Relaxed structures: P63/mmc La(0001) on P63/mmc Er(0001)

1 cell of La(0001) on 1 of Er(0001), with [2-1-10] along [11-20]; the film is strained by −4.9% and −4.9% in the plane and +8.0% along its normal. The learned potential PET-MAD placed the film on the substrate, for up to three pairs of terminations. DFT then relaxed up to 6 Å on each side of the interface, with the rest of the substrate held and the rest of the film rigid, and the same atoms of each slab alone.

The interface (Er5La4), relaxed in r2SCAN+rVV10:
9
Lattice="3.5685 0 0 -1.7842 3.0904 0 0 0 38.4" pbc="T T F"
Er 1.785 1.017 7.482
Er 0 2.058 10.256
Er 1.784 1.03 13.144
Er 0.005 2.043 15.908
Er 1.784 0.988 18.659
La 0.107 2.024 21.566
La 3.122 0.398 24.61
La -0.577 2.597 27.681
La 1.205 1.563 30.696

The strained slab of P63/mmc La(0001) alone (La4), relaxed in r2SCAN+rVV10:
4
Lattice="3.5685 0 0 -1.7842 3.0904 0 0 0 22.4" pbc="T T F"
La 0.952 1.774 6.704
La 2.952 0.624 9.598
La -0.776 2.769 12.603
La 1.006 1.736 15.618
